Relaxed point defects in ZrNbP3O12 (R3c)

Each is one defect in a periodic cell, named by the atoms that it adds and removes. Nearby atoms may have rearranged, and its site needn't be the most stable one. Unless it was free, the lattice is the bulk crystal's, which may come from another functional.

One interstitial Zr atom (Nb6O72P18Zr7, charge +3, atomic moments summing to 0.9 μB), loosely relaxed in r2SCAN:
103
Lattice="0 5.0865 -7.5113 0 10.1731 7.5113 13.2152 7.6298 0" pbc="T T T"
Nb 4.384 7.663 -6.446
O 11.471 12.48 -6.411
O 0.56 6.528 -6.208
O 2.834 7.114 -5.407
O 4.85 9.134 -5.229
P 1.314 7.144 -5.056
P 5.534 10.515 -5.066
P 10.712 12.72 -5.132
O 7.014 10.317 -4.898
O 0.922 8.579 -4.776
O 9.819 11.551 -4.819
O 11.72 12.952 -3.979
O 0.81 3.503 -3.787
O 1.129 6.285 -3.786
Zr 8.751 10.131 -3.803
O 4.917 11.188 -3.804
Zr 0.004 10.117 -3.725
Nb 13.197 12.701 -2.678
O 7.72 8.803 -2.58
O 8.065 11.673 -2.617
Nb 4.529 12.705 -2.595
O 12.215 16.363 -2.639
O 3.577 3.885 -2.395
O 10.303 9.911 -2.437
O 1.363 10.057 -2.064
O 12.109 11.438 -1.669
O 3.279 11.584 -1.59
O 12.593 14.163 -1.575
O 3.947 14.296 -1.593
O 8.233 6.602 -1.516
O 1.493 4.795 -1.418
P 7.594 12.316 -1.353
O 6.019 12.401 -1.443
P 12.013 15.581 -1.368
P 11.909 19.95 -1.412
P 7.645 8.012 -1.303
P 11.276 10.183 -1.33
P 3 4.684 -1.224
O 3.653 6.054 -1.227
O 3.51 9.129 -1.152
P 2.534 10.284 -1.164
O 8.115 13.719 -1.216
O 12.231 9.03 -1.129
O 10.546 15.474 -1.062
O 6.192 7.873 -0.866
O 7.814 16.743 -0.923
O 3.88 16.544 -0.505
O 8.438 8.69 -0.171
O 12.795 16.186 -0.19
O 12.294 19.07 -0.207
Zr 4.364 7.574 -0.093
O 7.901 11.464 -0.121
O 5.972 18.269 -0.09
O 10.519 10.491 -0.007
Zr 8.832 15.207 -0.003
O 3.284 3.935 0.074
O 2.043 10.515 0.327
Nb 13.066 17.735 1.037
O 2.652 7.353 1.118
Nb 8.898 10.188 1.073
O 5.236 6.298 1.248
O 0.911 13.748 1.212
O 9.816 13.824 1.162
O 7.156 14.883 1.191
O 4.593 9.207 1.418
O 9.433 16.624 1.378
O 7.045 9.879 1.934
O 5.52 16.566 2.037
O 9.847 8.915 2.236
O 11.624 17.442 2.238
O 1.184 8.975 2.294
O 9.335 11.669 2.291
P 5.648 9.704 2.443
Zr 2.767 10.453 2.441
O 0.807 11.502 2.441
P 10.053 13.048 2.431
P 6.404 15.351 2.398
P 2.027 7.645 2.452
O 2.822 12.657 2.474
P 1.268 13.007 2.453
P 10.084 17.339 2.519
O 11.54 12.802 2.619
O 4.926 11.065 2.743
O 9.552 18.738 2.662
O 5.437 14.238 2.831
O 1.277 6.498 3.01
O 3.052 8.3 3.459
O 9.436 13.778 3.645
O 7.316 15.701 3.572
O 5.651 8.827 3.693
O 9.969 16.54 3.821
Zr 4.512 12.858 3.873
O 3.138 11.134 4.583
O 12.374 14.236 4.816
Nb 8.842 15.274 4.873
O 6.013 12.373 5.066
O 7.678 14.034 5.85
P 3.155 10.535 6.031
O 10.36 14.95 6.068
P 6.889 12.783 6.258
O 12.49 16.247 6.279
O 1.74 10.264 6.446
Zr 13.166 17.766 7.473

One interstitial Nb atom (Nb7O72P18Zr6, charge +5), loosely relaxed in r2SCAN:
103
Lattice="0 5.0865 -7.5113 0 10.1731 7.5113 13.2152 7.6298 0" pbc="T T T"
Nb 4.375 7.686 -6.467
O 11.49 12.52 -6.389
O 0.57 6.551 -6.216
O 2.832 7.137 -5.415
O 4.842 9.154 -5.264
P 1.317 7.162 -5.053
P 5.513 10.541 -5.08
P 10.699 12.739 -5.121
O 6.988 10.352 -4.887
O 9.834 11.547 -4.832
O 0.925 8.598 -4.747
O 11.708 12.974 -3.955
O 0.828 3.461 -3.81
O 1.115 6.284 -3.795
Zr 8.743 10.148 -3.816
O 4.855 11.203 -3.822
Zr 0.008 10.137 -3.711
O 8.106 11.73 -2.662
Nb 13.188 12.701 -2.685
O 7.691 8.856 -2.573
Nb 4.583 12.707 -2.582
O 12.305 16.357 -2.584
O 3.59 3.901 -2.413
O 10.284 9.913 -2.432
O 1.32 10.18 -1.967
O 12.113 11.43 -1.691
O 3.993 14.339 -1.655
O 8.2 6.634 -1.559
O 1.486 4.76 -1.451
O 3.32 11.624 -1.549
O 6.065 12.421 -1.461
O 12.661 14.158 -1.487
P 7.654 12.347 -1.382
P 11.822 19.979 -1.4
O 3.611 6.078 -1.257
P 7.621 8.047 -1.309
P 11.276 10.174 -1.345
P 12.055 15.553 -1.349
P 2.99 4.693 -1.243
O 12.241 9.022 -1.164
O 8.15 13.757 -1.235
O 3.459 9.15 -1.133
P 2.545 10.349 -1.125
O 10.609 15.505 -1.005
O 6.167 7.911 -0.859
O 7.88 16.788 -0.938
O 3.81 16.6 -0.608
O 8.427 8.699 -0.168
O 7.964 11.487 -0.162
Zr 4.338 7.572 -0.126
O 12.83 16.245 -0.133
O 5.965 18.233 -0.115
O 12.251 19.053 -0.138
Zr 13.156 7.627 -0.026
O 10.549 10.472 0.001
Zr 8.844 15.222 0.004
O 3.288 3.962 0.057
O 2.063 10.588 0.391
Nb 13.05 17.774 0.962
Nb 8.917 10.201 1.052
O 5.219 6.343 1.245
O 2.636 7.302 1.153
O 0.908 13.671 1.176
O 9.833 13.847 1.182
O 7.154 14.916 1.159
O 4.454 9.285 1.414
O 9.466 16.641 1.378
O 6.957 9.941 1.831
O 5.479 16.555 2.015
O 9.824 8.924 2.248
O 1.219 9.054 2.218
O 11.664 17.47 2.171
O 9.335 11.678 2.286
P 5.612 9.699 2.407
O 0.851 11.427 2.437
O 2.842 12.582 2.444
P 1.278 12.98 2.432
P 10.047 13.058 2.449
P 6.4 15.372 2.369
P 2.026 7.687 2.457
Nb 2.789 10.455 2.49
P 10.095 17.346 2.531
O 11.536 12.811 2.67
O 9.603 18.751 2.676
O 4.841 11.03 2.798
O 5.472 14.226 2.823
O 1.23 6.632 3.113
O 3.027 8.439 3.447
O 7.323 15.742 3.534
O 5.662 8.771 3.608
O 9.417 13.791 3.659
O 10.03 16.533 3.821
Zr 4.546 12.89 3.888
O 3.009 11.094 4.504
O 12.302 14.19 4.889
Nb 8.798 15.295 4.854
O 6.029 12.324 5.05
O 7.622 14.066 5.809
P 3.115 10.516 5.997
O 10.294 14.946 6.138
P 6.9 12.777 6.238
O 12.457 16.224 6.344
O 1.725 10.176 6.43

One interstitial Nb atom (Nb7O72P18Zr6, charge +4, atomic moments summing to 0.9 μB), loosely relaxed in r2SCAN:
103
Lattice="0 5.0865 -7.5113 0 10.1731 7.5113 13.2152 7.6298 0" pbc="T T T"
Nb 4.377 7.679 -6.459
O 11.488 12.53 -6.399
O 0.572 6.552 -6.218
O 2.833 7.139 -5.4
O 4.85 9.147 -5.252
P 1.316 7.162 -5.055
P 5.519 10.534 -5.074
P 10.708 12.744 -5.127
O 6.998 10.344 -4.883
O 0.916 8.596 -4.766
O 9.839 11.552 -4.835
O 11.71 12.977 -3.959
O 0.793 3.48 -3.808
O 1.111 6.292 -3.793
Zr 8.749 10.153 -3.814
O 4.867 11.192 -3.818
Zr 0.013 10.138 -3.729
Nb 13.196 12.696 -2.685
O 7.706 8.846 -2.579
O 8.097 11.719 -2.646
Nb 4.544 12.714 -2.602
O 12.275 16.355 -2.612
O 3.605 3.908 -2.407
O 10.293 9.919 -2.436
O 1.338 10.131 -2.043
O 12.11 11.44 -1.677
O 8.215 6.631 -1.551
O 3.289 11.616 -1.568
O 3.978 14.34 -1.65
O 1.499 4.777 -1.451
O 6.036 12.407 -1.467
O 12.646 14.164 -1.501
P 7.615 12.338 -1.375
P 12.035 15.558 -1.37
P 11.843 19.966 -1.388
P 7.629 8.043 -1.31
P 11.274 10.182 -1.337
P 3.007 4.699 -1.241
O 3.631 6.081 -1.244
O 12.238 9.031 -1.155
O 8.119 13.747 -1.222
O 3.463 9.15 -1.131
P 2.522 10.331 -1.149
O 10.584 15.497 -1.029
O 6.178 7.905 -0.868
O 7.87 16.79 -0.929
O 3.842 16.575 -0.534
O 8.435 8.699 -0.173
O 7.93 11.479 -0.151
O 12.794 16.258 -0.159
Zr 4.347 7.587 -0.102
O 5.978 18.254 -0.093
O 12.265 19.05 -0.131
O 10.534 10.481 -0.001
Zr 8.831 15.22 -0.001
O 3.29 3.958 0.061
O 1.99 10.562 0.335
Nb 13.071 17.756 0.979
O 2.642 7.302 1.129
Nb 8.898 10.199 1.062
O 5.236 6.324 1.241
O 0.887 13.715 1.19
O 9.824 13.844 1.172
O 7.156 14.92 1.172
O 4.531 9.238 1.421
O 9.462 16.634 1.378
O 7.006 9.906 1.881
O 5.491 16.563 2.034
O 9.828 8.928 2.248
O 1.173 9.006 2.183
O 11.653 17.47 2.177
O 9.33 11.682 2.286
P 2.011 7.681 2.432
P 5.632 9.695 2.428
O 0.813 11.465 2.413
P 1.265 12.996 2.433
P 10.044 13.06 2.441
P 6.399 15.368 2.385
Nb 2.787 10.476 2.466
O 2.819 12.649 2.457
P 10.097 17.347 2.526
O 11.531 12.817 2.653
O 9.59 18.75 2.67
O 4.907 11.033 2.808
O 5.474 14.228 2.832
O 1.208 6.594 3.043
O 3.02 8.367 3.435
O 7.328 15.736 3.547
O 5.67 8.77 3.64
O 9.42 13.793 3.653
O 10.023 16.539 3.821
Zr 4.532 12.867 3.88
O 3.096 11.175 4.56
O 12.317 14.184 4.893
Nb 8.812 15.295 4.859
O 6.025 12.35 5.068
O 7.642 14.069 5.826
P 3.14 10.548 6.005
O 10.311 14.941 6.135
P 6.898 12.79 6.251
O 12.469 16.221 6.341
O 1.738 10.225 6.43
Zr 13.172 17.798 7.477

One interstitial P atom (Nb6O72P19Zr6, charge +5), loosely relaxed in r2SCAN:
103
Lattice="0 5.0865 -7.5113 0 10.1731 7.5113 13.2152 7.6298 0" pbc="T T T"
Nb 4.217 7.705 -6.413
O 0.709 6.546 -6.291
O 11.511 12.664 -6.312
O 2.836 7.193 -5.184
O 4.834 9.135 -5.24
P 10.685 12.817 -5.073
P 1.278 7.132 -5.035
P 5.579 10.493 -5.046
O 0.798 8.557 -4.851
O 7.056 10.187 -4.876
O 9.743 11.633 -4.924
O 0.37 3.522 -3.838
O 0.986 6.274 -3.805
Zr 0.185 10.15 -3.78
Zr 8.785 10.248 -3.802
O 5.012 11.188 -3.795
O 11.525 13.021 -3.807
Nb 4.427 12.765 -2.671
O 10.419 10.055 -2.582
O 8.06 11.697 -2.604
Nb 13.127 12.67 -2.638
O 12.29 16.467 -2.618
O 3.736 3.974 -2.45
O 7.874 8.868 -2.468
O 1.674 10.022 -2.439
O 1.513 4.709 -1.557
O 3.413 11.538 -1.503
O 12.046 11.548 -1.452
O 6.008 12.546 -1.483
O 12.631 14.235 -1.506
O 3.918 14.268 -1.516
O 8.534 6.71 -1.439
P 12.177 15.675 -1.355
P 3.027 4.659 -1.316
P 7.593 8.026 -1.28
P 2.646 10.236 -1.301
P 11.244 10.234 -1.335
P 7.483 12.237 -1.331
P 12.099 19.899 -1.315
O 6.196 7.52 -1.188
O 3.567 9.062 -1.165
O 3.58 6.035 -1.076
O 12.194 9.081 -1.147
O 8.223 13.586 -1.073
O 10.649 15.651 -1.014
O 7.687 16.755 -1.032
Zr 8.848 15.294 -0.462
O 12.916 16.307 -0.183
O 5.835 18.221 -0.151
O 10.311 10.379 -0.105
O 7.7 11.339 -0.127
O 3.813 16.31 -0.088
O 12.379 19.054 -0.092
O 3.194 3.796 -0.009
Zr 4.438 7.581 -0.034
Zr 13.169 7.665 -0.047
O 8.118 8.597 0.04
O 1.822 10.433 0.026
O 5.235 9.108 1.13
Nb 8.757 10.116 1.098
Nb 0.242 10.154 1.075
O 5.349 6.242 1.235
O 2.811 7.597 1.206
O 0.757 13.834 1.186
O 9.83 14.369 1.451
O 7.509 14.844 1.466
O 9.092 16.609 1.466
O 11.567 17.275 1.94
O 9.31 11.886 2.037
O 5.681 16.627 2.004
O 1.043 8.923 2.318
O 9.802 9.015 2.291
O 7.224 10.012 2.298
O 0.498 11.628 2.301
P 1.969 7.68 2.442
P 5.683 9.792 2.391
P 1.054 13.078 2.443
P 10.057 13.085 2.436
P 6.289 15.366 2.444
P 10.187 17.382 2.419
P 8.802 15.273 2.454
O 1.096 6.455 2.586
O 5.019 11.144 2.575
O 2.552 12.974 2.662
O 11.464 13.002 2.793
O 5.465 14.225 2.823
O 9.613 18.669 2.791
O 9.057 13.917 3.477
O 7.543 15.758 3.484
O 9.898 16.124 3.472
O 5.436 8.903 3.629
O 2.819 7.899 3.7
Zr 4.239 12.655 3.71
O 6.029 12.518 4.882
O 12.638 14.255 4.926
O 3.38 11.36 4.961
Nb 8.887 15.242 5.327
O 7.619 14.087 6.01
O 10.466 14.665 6.054
P 3.176 10.515 6.205
P 6.682 12.795 6.179
O 1.71 10.26 6.42
O 12.325 16.276 6.351

One interstitial P atom (Nb6O72P19Zr6, charge +4, atomic moments summing to 0.9 μB), loosely relaxed in r2SCAN:
103
Lattice="0 5.0865 -7.5113 0 10.1731 7.5113 13.2152 7.6298 0" pbc="T T T"
O 0.703 6.563 -6.368
Nb 4.198 7.703 -6.411
O 11.516 12.663 -6.31
O 4.772 9.176 -5.258
O 2.794 7.212 -5.176
P 1.238 7.122 -5.083
P 10.66 12.779 -5.086
P 5.557 10.5 -5.023
O 9.706 11.603 -4.975
O 0.718 8.528 -4.861
O 7.019 10.145 -4.844
O 0.925 6.224 -3.885
O 0.399 3.485 -3.819
Zr 0.196 10.166 -3.795
Zr 8.761 10.232 -3.794
O 4.995 11.183 -3.76
O 11.486 12.93 -3.801
Nb 13.11 12.66 -2.656
Nb 4.406 12.766 -2.655
O 10.415 10.117 -2.589
O 8.01 11.717 -2.641
O 12.265 16.567 -2.577
O 1.701 9.955 -2.466
O 3.707 4.036 -2.443
O 7.892 8.902 -2.416
O 1.497 4.787 -1.554
O 12.571 14.263 -1.601
O 3.375 11.535 -1.505
O 5.987 12.542 -1.452
O 3.894 14.268 -1.508
O 8.5 6.699 -1.443
O 12.083 11.524 -1.424
P 12.123 15.699 -1.366
P 12.119 19.861 -1.395
P 3.004 4.683 -1.283
P 7.618 7.993 -1.269
P 2.662 10.193 -1.324
P 11.252 10.224 -1.34
P 7.466 12.22 -1.336
O 6.189 7.564 -1.168
O 12.171 9.039 -1.192
O 3.64 9.062 -1.218
O 10.592 15.663 -1.056
O 3.584 6.035 -0.983
O 8.226 13.546 -1.048
O 7.483 16.605 -1.043
Zr 8.79 15.29 -0.463
O 7.7 11.283 -0.163
O 12.864 16.249 -0.155
O 5.715 18.181 -0.184
O 12.532 19.025 -0.184
O 10.33 10.347 -0.101
O 3.124 3.762 -0.016
Zr 4.466 7.616 -0.012
O 1.859 10.319 0.017
O 3.748 16.243 0.01
O 8.132 8.571 0.07
Nb 0.242 10.144 1.046
Nb 8.763 10.095 1.093
O 2.826 7.677 1.206
O 5.227 9.174 1.154
O 0.804 13.868 1.213
O 5.371 6.301 1.288
O 9.83 14.382 1.428
O 9.073 16.629 1.429
O 7.507 14.861 1.461
O 11.544 17.386 1.874
O 9.341 11.889 1.995
O 5.708 16.69 2.025
O 0.986 8.884 2.328
O 9.804 8.997 2.306
O 7.245 10.012 2.321
O 0.564 11.624 2.262
P 1.968 7.689 2.434
P 5.702 9.81 2.43
P 10.059 13.103 2.413
P 6.298 15.404 2.436
P 10.166 17.403 2.375
O 1.173 6.407 2.54
P 1.106 13.076 2.453
P 8.813 15.292 2.463
O 5.074 11.171 2.667
O 2.602 12.977 2.694
O 5.412 14.285 2.747
O 11.468 13.031 2.786
O 9.57 18.67 2.792
O 9.938 16.147 3.407
O 9.062 13.919 3.451
O 7.542 15.746 3.488
O 5.448 8.891 3.646
O 2.812 7.913 3.701
Zr 4.309 12.721 3.766
O 6.15 12.812 4.857
O 12.815 14.35 4.862
O 3.482 11.424 5.057
Nb 8.933 15.173 5.381
O 10.583 14.411 5.943
P 3.171 10.524 6.24
P 6.73 12.86 6.233
O 1.689 10.275 6.36
O 7.8 13.961 6.424
O 12.249 16.247 6.372
Zr 13.154 17.8 7.437

O in place of one Zr atom (Nb6O73P18Zr5, charge +2, atomic moments summing to 3.4 μB), loosely relaxed in r2SCAN:
102
Lattice="0 5.0865 -7.5113 0 10.1731 7.5113 13.2152 7.6298 0" pbc="T T T"
O 11.199 11.641 -6.501
Nb 4.425 7.649 -6.422
O 0.374 6.649 -6.262
O 2.696 7.391 -5.494
O 4.874 9.148 -5.258
P 10.763 12.641 -5.201
P 1.229 7.257 -5.108
P 5.55 10.53 -5.072
O 0.585 8.602 -4.866
O 7.038 10.315 -4.886
O 9.663 11.729 -4.769
O 11.885 12.837 -4.227
O 1.184 6.332 -3.891
O 0.758 3.558 -3.783
Zr 8.737 10.112 -3.819
O 4.933 11.153 -3.812
O 3.68 4.055 -2.674
Nb 0.147 5.114 -2.702
O 7.847 8.721 -2.646
O 10.489 10.02 -2.599
Nb 4.428 12.683 -2.621
O 1.583 9.954 -2.529
O 12.132 16.674 -2.452
O 8.132 11.512 -2.412
O 12.77 14.369 -1.735
O 3.266 11.521 -1.568
O 12.126 11.656 -1.629
O 1.63 4.834 -1.506
O 8.279 6.597 -1.471
O 5.973 12.304 -1.46
O 3.913 14.225 -1.504
P 3.189 4.686 -1.401
P 11.24 10.429 -1.36
P 7.635 7.995 -1.342
P 2.434 10.243 -1.316
P 7.503 12.246 -1.258
P 12.042 15.678 -1.315
O 3.757 6.068 -1.195
P 11.819 19.879 -1.203
O 6.164 7.848 -1.058
O 3.381 9.1 -1.052
O 12.109 9.166 -1.121
O 8.048 13.644 -1.116
O 7.875 16.71 -1.135
O 10.6 15.322 -1.043
O 3.473 3.783 -0.192
O 8.353 8.735 -0.198
O 10.362 10.759 -0.165
O 1.54 10.524 -0.092
O 3.961 16.253 -0.108
O 12.718 16.274 -0.058
Zr 4.402 7.65 -0.034
Zr 8.814 15.241 -0.042
O 6.091 18.051 0.034
O 12.048 19.051 0.024
O 7.734 11.443 0.058
O 12.381 22.145 0.254
Nb 8.844 10.188 1.089
O 5.306 6.278 1.218
O 2.736 7.447 1.19
Nb 0.033 10.173 1.174
O 9.609 13.834 1.25
O 7.136 15.241 1.184
O 9.562 16.721 1.21
O 5.116 9.084 1.294
O 1.156 14.149 1.259
O 10.244 8.879 1.794
O 0.485 11.843 2.136
O 7.35 9.692 2.238
O 1.142 9.03 2.262
O 9.409 11.607 2.333
O 5.344 16.563 2.298
O 11.679 17.452 2.296
P 1.293 13.146 2.394
P 6.297 15.353 2.423
P 10.136 17.353 2.445
P 1.972 7.725 2.453
P 5.803 9.661 2.5
O 2.756 12.764 2.533
P 9.937 13.062 2.494
O 5.487 14.093 2.637
O 9.594 18.759 2.636
O 1.008 6.596 2.747
O 11.435 13.02 2.724
O 5.332 11.075 2.755
O 2.904 7.987 3.641
O 5.588 8.782 3.744
Zr 4.46 12.685 3.683
O 9.247 13.692 3.722
O 7.184 15.613 3.67
O 9.845 16.481 3.687
Zr 13.166 12.822 3.775
Nb 8.731 15.272 4.85
O 3.364 11.355 4.945
O 5.95 12.533 5.091
O 12.625 14.437 5.103
O 7.679 14.074 5.992
O 10.347 14.965 6.025
P 3.284 10.527 6.199
P 6.896 12.764 6.239
O 1.743 10.406 6.403
O 12.412 16.36 6.571

O in place of one Zr atom (Nb6O73P18Zr5, charge +4), loosely relaxed in r2SCAN:
102
Lattice="0 5.0865 -7.5113 0 10.1731 7.5113 13.2152 7.6298 0" pbc="T T T"
Nb 4.461 7.613 -6.436
O 11.453 12.219 -6.364
O 0.644 5.799 -5.892
O 2.805 7.148 -5.418
O 4.949 9.127 -5.293
P 5.634 10.501 -5.071
P 10.817 12.805 -5.097
P 1.392 6.92 -4.95
O 0.541 8.173 -4.959
O 7.111 10.311 -4.789
O 9.939 11.677 -4.582
O 11.817 13.239 -3.984
O 4.925 11.13 -3.857
O 0.478 3.702 -3.789
Zr 8.865 10.115 -3.726
O 1.431 6.257 -3.575
Nb 4.35 12.617 -2.668
O 1.551 9.777 -2.629
Nb 13.194 12.927 -2.579
O 3.508 3.922 -2.507
O 7.965 8.712 -2.528
O 10.605 9.835 -2.416
O 8.174 11.523 -2.382
O 11.956 17.193 -2.113
O 12.785 14.777 -1.852
O 3.231 11.371 -1.656
P 11.824 18.826 -1.7
O 11.904 11.839 -1.558
O 5.942 12.311 -1.576
O 8.505 6.531 -1.471
O 3.845 14.15 -1.496
O 1.437 4.781 -1.366
P 2.447 10.064 -1.421
P 2.992 4.598 -1.259
P 7.74 7.875 -1.291
O 3.427 8.935 -1.236
P 11.202 10.498 -1.207
P 7.447 12.2 -1.241
P 11.945 15.854 -1.163
O 3.627 5.958 -1.088
O 6.26 7.605 -1.117
O 10.514 15.438 -1.127
O 8 13.593 -1.022
O 7.811 16.676 -1.044
O 12.419 9.699 -0.59
O 12.347 7.933 -0.549
O 12.267 18.894 -0.263
O 1.594 10.299 -0.153
O 4.052 16.237 -0.155
Zr 4.466 7.559 -0.106
O 8.313 8.591 -0.056
O 10.186 10.738 -0.11
O 6.035 18.156 -0.063
O 3.28 3.711 -0.037
O 7.546 11.337 0.034
Zr 8.793 15.192 -0.001
O 12.589 16.292 0.128
O 2.797 7.522 1.144
O 9.897 13.772 1.062
O 5.41 6.264 1.215
O 5.088 9.106 1.155
Nb 8.705 10.143 1.152
Nb 0.099 10.316 1.174
O 7.244 15.073 1.315
O 9.677 16.636 1.269
O 1.497 14.754 1.543
O 0.471 12.21 1.844
O 9.981 8.974 2.112
O 1.102 9.016 2.237
O 5.509 16.599 2.25
O 7.18 9.772 2.306
O 9.252 11.662 2.263
O 11.74 17.654 2.292
P 1.944 7.705 2.361
P 5.633 9.697 2.428
P 9.989 13.01 2.355
O 1.006 6.482 2.453
P 1.21 13.401 2.481
P 6.373 15.357 2.512
P 10.216 17.351 2.481
O 2.643 12.973 2.639
O 5.08 11.09 2.665
O 11.454 12.744 2.711
O 9.548 18.697 2.689
O 5.474 14.179 2.812
Zr 0.121 5.017 3.451
O 9.264 13.791 3.462
O 2.747 7.843 3.649
O 5.331 8.804 3.644
Zr 4.393 12.726 3.727
O 7.28 15.679 3.728
O 10.04 16.458 3.734
O 12.752 14.254 4.755
Nb 8.858 15.201 4.802
O 3.438 11.254 4.917
O 5.962 12.472 5.034
O 10.431 14.313 5.747
O 7.717 14.013 5.882
O 11.771 17.576 6.076
P 3.264 10.479 6.217
P 6.888 12.752 6.196
O 1.776 10.433 6.472

O in place of one Zr atom (Nb6O73P18Zr5, charge -2), loosely relaxed in r2SCAN:
102
Lattice="0 5.0865 -7.5113 0 10.1731 7.5113 13.2152 7.6298 0" pbc="T T T"
Nb 4.465 7.612 -6.449
O 0.818 6.414 -6.346
O 0.331 5.085 -6.247
O 11.271 11.934 -6.217
O 2.894 7.237 -5.256
O 4.849 9.168 -5.265
P 10.65 12.654 -5.114
P 1.389 7.108 -5.007
O 0.75 8.47 -4.971
P 5.49 10.549 -5.017
O 6.978 10.373 -4.831
O 9.49 11.894 -4.475
O 0.534 3.505 -3.907
O 11.652 13.019 -3.937
O 1.121 6.247 -3.802
O 4.848 11.177 -3.773
Zr 8.708 10.185 -3.727
O 1.74 9.976 -2.719
Nb 13.102 12.626 -2.666
O 3.701 4.047 -2.58
O 7.72 8.697 -2.648
Nb 4.305 12.778 -2.61
O 10.337 9.901 -2.522
O 12.396 16.432 -2.512
O 7.935 11.449 -2.295
O 12.028 11.451 -1.645
O 1.518 4.654 -1.537
O 8.35 6.621 -1.47
O 3.249 11.528 -1.505
O 12.684 14.18 -1.52
O 3.786 14.256 -1.506
P 2.479 10.198 -1.423
O 5.862 12.475 -1.443
P 12.107 19.942 -1.396
P 3.046 4.616 -1.345
P 7.589 7.963 -1.344
P 11.161 10.16 -1.262
P 12.051 15.578 -1.32
O 3.456 9.067 -1.189
P 7.364 12.242 -1.156
O 10.546 15.405 -1.203
O 3.559 6.019 -1.074
O 6.133 7.66 -1.065
O 8.036 13.607 -1.051
O 7.783 16.673 -1.103
O 12.891 21.099 -1.029
O 11.972 9.081 -0.744
O 12.062 18.825 -0.27
O 8.215 8.736 -0.174
O 1.508 10.32 -0.237
O 10.151 10.755 -0.194
O 3.348 3.715 -0.121
Zr 8.833 15.231 -0.068
O 3.996 16.268 -0.065
O 6.061 18.21 -0.117
Zr 4.362 7.62 -0.039
O 12.621 16.157 -0.011
O 7.487 11.462 0.157
Nb 13.142 17.849 1.003
Nb 8.81 10.184 1.105
O 9.545 16.785 1.137
O 2.702 7.611 1.182
O 5.099 9.144 1.187
O 9.83 13.903 1.177
O 5.228 6.316 1.276
O 7.281 15.102 1.276
O 1.545 14.323 1.36
O 0.51 11.96 1.818
O 10.024 8.972 2.007
O 0.997 9.054 2.245
O 5.612 16.674 2.224
O 11.609 17.638 2.217
O 7.272 9.685 2.299
O 9.248 11.725 2.287
P 1.844 7.774 2.414
P 5.737 9.721 2.427
P 1.29 13.142 2.401
P 10.012 13.06 2.417
P 10.073 17.481 2.368
P 6.401 15.364 2.473
O 9.457 18.851 2.544
O 0.95 6.555 2.56
O 5.29 11.158 2.625
O 11.483 12.739 2.592
O 5.401 14.236 2.617
O 2.704 12.703 2.671
Zr 0.026 5.049 3.634
O 9.826 16.606 3.614
O 2.723 7.949 3.667
O 5.37 8.871 3.666
Zr 4.519 12.731 3.709
O 9.456 13.792 3.651
O 7.236 15.542 3.745
O 12.538 14.117 4.843
O 6.203 12.77 4.907
Nb 8.943 15.324 4.884
O 3.803 11.382 4.998
O 10.561 15.116 5.868
O 7.964 14.051 6.066
P 3.2 10.63 6.181
P 6.989 12.86 6.188
O 1.758 10.679 6.301

O in place of one Zr atom (Nb6O73P18Zr5, charge +3, atomic moments summing to 0.8 μB), loosely relaxed in r2SCAN:
102
Lattice="0 5.0865 -7.5113 0 10.1731 7.5113 13.2152 7.6298 0" pbc="T T T"
O 12.257 12.078 -7.37
O 11.241 11.625 -6.525
Nb 4.44 7.656 -6.434
O 0.385 6.719 -6.317
O 2.695 7.367 -5.513
O 4.873 9.141 -5.262
P 10.762 12.661 -5.179
P 1.236 7.264 -5.121
P 5.548 10.527 -5.08
O 7.039 10.315 -4.904
O 0.596 8.602 -4.838
O 9.7 11.702 -4.78
O 11.914 12.833 -4.242
O 1.165 6.309 -3.923
Zr 8.725 10.102 -3.823
O 4.939 11.141 -3.81
O 0.749 3.496 -3.721
O 3.68 4.053 -2.691
Nb 0.153 5.147 -2.671
O 7.826 8.731 -2.651
O 10.467 10.037 -2.585
Nb 4.432 12.667 -2.626
O 1.574 9.973 -2.522
O 8.127 11.526 -2.431
O 12.126 16.677 -2.446
O 12.779 14.382 -1.726
O 3.264 11.529 -1.552
O 12.1 11.697 -1.641
O 1.638 4.838 -1.514
O 8.277 6.609 -1.484
O 5.97 12.307 -1.456
O 3.909 14.24 -1.53
P 3.205 4.689 -1.414
P 11.232 10.458 -1.361
P 7.631 8.005 -1.344
P 2.428 10.251 -1.309
P 7.5 12.256 -1.274
P 12.026 15.685 -1.315
O 3.764 6.072 -1.216
O 12.138 9.209 -1.156
P 11.783 19.839 -1.193
O 8.046 13.652 -1.124
O 7.904 16.73 -1.128
O 6.165 7.855 -1.046
O 3.366 9.102 -1.045
O 10.593 15.308 -1.047
O 3.486 3.787 -0.205
O 8.366 8.745 -0.211
O 10.375 10.773 -0.151
O 1.525 10.528 -0.085
O 3.988 16.27 -0.139
O 12.7 16.27 -0.051
Zr 4.401 7.651 -0.04
O 7.74 11.451 0.045
Zr 8.806 15.235 -0.038
O 6.114 18.062 0.049
O 12.039 19.055 0.051
Nb 8.83 10.203 1.073
O 5.291 6.271 1.213
O 2.727 7.421 1.176
Nb 0.037 10.128 1.178
O 7.121 15.248 1.166
O 9.561 16.711 1.214
O 5.1 9.085 1.297
O 9.592 13.836 1.264
O 1.239 14.085 1.334
O 10.254 8.874 1.78
O 7.348 9.688 2.223
O 0.456 11.802 2.19
O 1.149 9.009 2.258
O 9.395 11.607 2.34
O 5.328 16.557 2.291
O 11.68 17.429 2.295
P 1.982 7.699 2.445
P 6.289 15.358 2.406
P 10.136 17.346 2.445
P 5.803 9.646 2.499
O 2.758 12.744 2.521
P 1.281 13.047 2.511
P 9.926 13.061 2.505
O 5.498 14.087 2.635
O 9.602 18.752 2.643
O 1 6.586 2.744
O 11.425 13.016 2.734
O 5.338 11.062 2.773
O 2.912 7.964 3.63
O 7.184 15.625 3.65
O 5.599 8.765 3.741
Zr 4.513 12.685 3.703
O 9.247 13.696 3.74
O 9.852 16.472 3.69
Zr 13.166 12.822 3.773
Nb 8.709 15.293 4.835
O 3.342 11.374 4.927
O 5.958 12.526 5.116
O 12.605 14.431 5.121
O 7.673 14.094 5.988
O 10.331 15.005 6.068
P 3.292 10.542 6.181
P 6.92 12.774 6.255
O 1.751 10.408 6.425
O 12.471 16.352 6.604
